Relaxed structures from a DFT study of cleavage through a sheet of interstitial H in the (10-10) plane of Si3N4 (P63/m); β-Si3N4-type structure, 4.53 H per nm² or 1 per primitive cell of the plane, neutral cell, cut between atomic planes 1.24 Å apart, with Si outermost on both sides

They can include metastable forms, forms that only their symmetry keeps from distorting, and reference structures, such as a clean host or a free molecule. Many lattices were held, and may come from another functional. Learned potentials proposed many of the starting structures, and made any amorphous part.

A slab (1 H, 16 N and 12 Si atoms), relaxed in r2SCAN with the first 8 atoms held:
29
Lattice="2.9044 0 0 0 7.6034 0 0 0 24.4" pbc="T T F"
N 0.726 5.176 10.893
N 2.178 0 11.119
N 2.178 2.784 11.099
Si 0.726 3.592 11.597
Si 2.178 0.21 12.835
N 0.726 1.018 13.333
N 0.726 3.802 13.314
N 2.178 6.229 13.539
N 0.728 6.504 6.541
N 2.18 1.348 6.906
Si 2.18 7.273 6.941
Si 0.727 2.119 7.559
N 0.728 3.729 7.554
Si 0.727 5.278 7.859
N 2.179 6.054 8.637
N 0.727 1.388 9.174
Si 2.179 1.387 10.091
Si 2.178 6.021 10.441
Si 0.725 5.395 13.996
Si 0.732 2.419 14.351
N 2.185 2.376 15.301
N 0.714 5.234 15.72
Si 2.168 5.172 16.676
Si 2.177 2.179 17.025
N 0.725 1.335 17.48
N 2.183 3.765 17.65
N 2.166 6.535 17.757
Si 0.715 7.385 18.257
H 1.877 3.89 18.604

A slab (1 H, 16 N and 12 Si atoms), relaxed in r2SCAN with the first 8 atoms held:
29
Lattice="2.9044 0 0 0 7.6034 0 0 0 24.4" pbc="T T F"
N 0.726 5.176 10.893
N 2.178 0 11.119
N 2.178 2.784 11.099
Si 0.726 3.592 11.597
Si 2.178 0.21 12.835
N 0.726 1.018 13.333
N 0.726 3.802 13.314
N 2.178 6.229 13.539
N 0.726 6.498 6.542
N 2.178 1.342 6.907
Si 2.178 7.267 6.943
Si 0.726 2.113 7.558
N 0.727 3.724 7.554
Si 0.726 5.272 7.859
N 2.178 6.049 8.637
N 0.726 1.386 9.175
Si 2.178 1.387 10.092
Si 2.178 6.021 10.441
Si 0.727 5.396 13.995
Si 0.724 2.419 14.352
N 2.175 2.378 15.302
N 0.73 5.236 15.719
Si 2.182 5.17 16.675
Si 2.178 2.175 17.026
N 0.726 1.329 17.479
N 2.175 3.762 17.642
N 2.182 6.529 17.762
Si 0.729 7.381 18.259
H 2.29 3.894 18.636

A slab (1 H, 16 N and 12 Si atoms), relaxed in r2SCAN with the first 8 atoms held:
29
Lattice="2.9044 0 0 0 7.6034 0 0 0 24.4" pbc="T T F"
N 0.726 5.176 10.893
N 2.178 0 11.119
N 2.178 2.784 11.099
Si 0.726 3.592 11.597
Si 2.178 0.21 12.835
N 0.726 1.018 13.333
N 0.726 3.802 13.314
N 2.178 6.229 13.539
N 0.726 6.495 6.545
N 2.178 1.342 6.903
Si 2.178 7.265 6.939
N 0.726 3.724 7.541
Si 0.726 2.097 7.567
Si 0.726 5.284 7.876
N 2.178 6.039 8.642
N 0.726 1.385 9.173
Si 2.178 1.387 10.105
Si 2.178 6.021 10.468
Si 0.726 5.395 14.015
Si 0.726 2.416 14.372
N 2.178 2.373 15.298
N 0.726 5.288 15.732
Si 2.178 5.269 16.709
Si 2.178 2.287 17.06
N 0.726 1.466 17.519
N 2.178 3.877 17.698
N 2.178 6.69 17.684
Si 0.726 7.476 18.206
H 0.726 7.585 19.677

A slab (1 H, 16 N and 12 Si atoms, net moment 1 μB), relaxed in r2SCAN with the first 8 atoms held:
29
Lattice="2.9044 0 0 0 7.6034 0 0 0 24.4" pbc="T T F"
N 0.726 5.176 10.893
N 2.178 0 11.119
N 2.178 2.784 11.099
Si 0.726 3.592 11.597
Si 2.178 0.21 12.835
N 0.726 1.018 13.333
N 0.726 3.802 13.314
N 2.178 6.229 13.539
N 0.726 6.498 6.542
N 2.178 1.341 6.906
Si 2.178 7.266 6.944
Si 0.726 2.112 7.558
N 0.726 3.723 7.552
Si 0.726 5.271 7.859
N 2.178 6.048 8.637
N 0.726 1.386 9.175
Si 2.178 1.387 10.092
Si 2.178 6.021 10.442
Si 0.727 5.396 13.993
Si 0.724 2.419 14.356
N 2.175 2.377 15.306
N 0.73 5.238 15.715
Si 2.182 5.175 16.67
Si 2.178 2.184 17.034
N 0.726 1.349 17.499
N 2.174 3.775 17.644
N 2.182 6.546 17.737
Si 0.73 7.37 18.224
H 2.29 3.911 18.637

A slab (1 H, 16 N and 12 Si atoms, net moment 1 μB), relaxed in r2SCAN with the first 8 atoms held:
29
Lattice="2.9044 0 0 0 7.6034 0 0 0 24.4" pbc="T T F"
N 0.726 5.176 10.893
N 2.178 0 11.119
N 2.178 2.784 11.099
Si 0.726 3.592 11.597
Si 2.178 0.21 12.835
N 0.726 1.018 13.333
N 0.726 3.802 13.314
N 2.178 6.229 13.539
N 0.726 6.501 6.545
N 2.178 1.347 6.904
Si 2.178 7.271 6.939
N 0.726 3.729 7.543
Si 0.726 2.104 7.566
Si 0.726 5.286 7.873
N 2.178 6.045 8.641
N 0.726 1.387 9.173
Si 2.178 1.387 10.103
Si 2.178 6.021 10.463
Si 0.726 5.394 14.014
Si 0.726 2.415 14.367
N 2.178 2.373 15.29
N 0.726 5.306 15.74
Si 2.178 5.296 16.711
Si 2.178 2.309 17.048
N 0.726 1.498 17.515
N 2.178 3.894 17.678
N 2.178 6.721 17.684
Si 0.726 7.508 18.207
H 0.726 0.018 19.677

A slab (1 H, 16 N and 12 Si atoms, net moment 1 μB), relaxed in r2SCAN with the first 8 atoms held:
29
Lattice="2.9044 0 0 0 7.6034 0 0 0 24.4" pbc="T T F"
N 0.726 5.176 10.893
N 2.178 0 11.119
N 2.178 2.784 11.099
Si 0.726 3.592 11.597
Si 2.178 0.21 12.835
N 0.726 1.018 13.333
N 0.726 3.802 13.314
N 2.178 6.229 13.539
N 0.726 6.497 6.541
N 2.178 1.341 6.906
Si 2.179 7.266 6.942
Si 0.726 2.113 7.559
N 0.723 3.724 7.551
Si 0.726 5.271 7.859
N 2.178 6.048 8.637
N 0.725 1.386 9.175
Si 2.178 1.387 10.092
Si 2.178 6.021 10.442
Si 0.725 5.396 13.992
Si 0.73 2.419 14.356
N 2.183 2.378 15.307
N 0.718 5.24 15.714
Si 2.172 5.182 16.668
Si 2.179 2.192 17.036
N 0.727 1.36 17.503
N 2.185 3.784 17.647
N 2.171 6.556 17.731
Si 0.72 7.378 18.222
H 1.969 3.92 18.623

A periodic cell of the crystal with a sheet of the guest (1 H, 16 N and 12 Si atoms), relaxed in r2SCAN with its height free:
29
Lattice="2.9044 0 0 0 7.6034 0 0 0 13.3172" pbc="T T T"
Si 2.284 3.993 0.739
N 0.764 0.007 1.16
N 0.826 4.835 1.216
N 2.222 2.414 1.405
Si 0.766 1.588 1.859
Si 0.805 6.247 2.228
N 2.257 6.224 3.178
N 0.761 1.414 3.587
Si 2.213 1.387 4.538
Si 2.232 6.023 4.899
N 0.778 5.182 5.35
N 2.206 0.007 5.579
N 2.215 2.789 5.565
Si 0.763 3.601 6.059
Si 2.192 0.217 7.29
N 0.739 1.025 7.792
N 0.743 3.811 7.783
N 2.19 6.238 7.999
Si 0.737 5.408 8.449
Si 0.733 2.424 8.812
N 2.184 2.39 9.767
N 0.724 5.262 10.194
Si 2.179 5.268 11.153
Si 2.169 2.154 11.469
N 0.712 1.352 11.984
N 1.969 3.801 12.218
N 2.183 6.586 12.251
H 0.897 3.788 12.361
Si 0.729 7.386 12.764

A periodic cell of the crystal with a sheet of the guest (1 H, 16 N and 12 Si atoms), relaxed in r2SCAN with its height free:
29
Lattice="2.9044 0 0 0 7.6034 0 0 0 13.1955" pbc="T T T"
Si 2.22 4.074 0.533
N 0.768 0.093 1.034
N 0.768 4.928 0.976
Si 0.768 1.693 1.728
N 2.22 2.802 1.845
Si 0.768 6.281 2.063
H 2.22 3.303 2.792
N 2.22 6.192 3.014
N 0.768 1.302 3.465
Si 2.22 1.287 4.411
Si 2.22 5.959 4.74
N 0.768 5.106 5.165
N 2.22 2.717 5.412
N 2.22 7.528 5.46
Si 0.768 3.534 5.906
Si 2.22 0.16 7.17
N 0.768 3.768 7.618
N 0.768 0.975 7.662
N 2.22 6.181 7.864
Si 0.768 5.351 8.315
Si 0.768 2.393 8.665
N 2.22 2.4 9.608
N 0.768 5.203 10.045
Si 2.22 5.183 10.996
Si 2.22 2.195 11.33
N 0.768 1.338 11.719
N 2.22 3.782 12.028
N 2.22 6.58 12.03
Si 0.768 7.407 12.505

A periodic cell of the crystal with a sheet of the guest (1 H, 16 N and 12 Si atoms), relaxed in r2SCAN with its height free:
29
Lattice="2.9044 0 0 0 7.6034 0 0 0 13.3463" pbc="T T T"
Si 2.163 4.082 0.648
N 0.711 0.089 1.191
N 0.711 4.921 1.152
N 2.163 2.511 1.415
Si 0.711 1.683 1.906
Si 0.711 6.285 2.22
N 2.163 6.239 3.172
N 0.711 1.461 3.621
Si 2.163 1.411 4.573
Si 2.163 6.023 4.893
N 0.711 5.183 5.355
N 2.163 0.005 5.575
N 2.163 2.8 5.612
Si 0.711 3.616 6.101
Si 2.163 0.206 7.287
N 0.711 1.022 7.762
N 0.711 3.82 7.832
N 2.163 6.239 8.02
Si 0.711 5.422 8.504
Si 0.711 2.393 8.812
N 2.163 2.306 9.756
N 0.711 5.325 10.243
Si 2.163 5.3 11.207
Si 2.163 2.414 11.439
N 0.711 1.51 12.156
N 2.163 6.693 12.249
N 2.163 3.912 12.254
Si 0.711 7.427 12.831
H 0.711 2.122 13.029

A periodic cell of the crystal with a sheet of the guest (1 H, 16 N and 12 Si atoms, net moment 1 μB), relaxed in r2SCAN with its height free:
29
Lattice="2.9044 0 0 0 7.6034 0 0 0 13.1661" pbc="T T T"
Si 2.221 4.1 0.54
N 0.769 0.096 1.025
N 0.769 4.952 0.974
Si 0.772 1.725 1.684
N 2.224 2.82 1.835
Si 0.77 6.305 2.06
H 2.229 3.301 2.758
N 2.222 6.197 3.006
N 0.771 1.304 3.435
Si 2.223 1.284 4.379
Si 2.223 5.964 4.728
N 0.771 5.109 5.147
N 2.222 2.723 5.375
N 2.223 7.533 5.442
Si 0.77 3.534 5.88
Si 2.222 0.161 7.151
N 0.77 0.975 7.643
N 0.77 3.765 7.592
N 2.222 6.181 7.851
Si 0.77 5.346 8.296
Si 0.77 2.394 8.642
N 2.222 2.4 9.584
N 0.769 5.175 10.025
Si 2.221 5.158 10.977
Si 2.222 2.18 11.301
N 0.77 1.322 11.682
N 2.222 3.759 12.019
N 2.222 6.565 11.997
Si 0.769 7.393 12.475
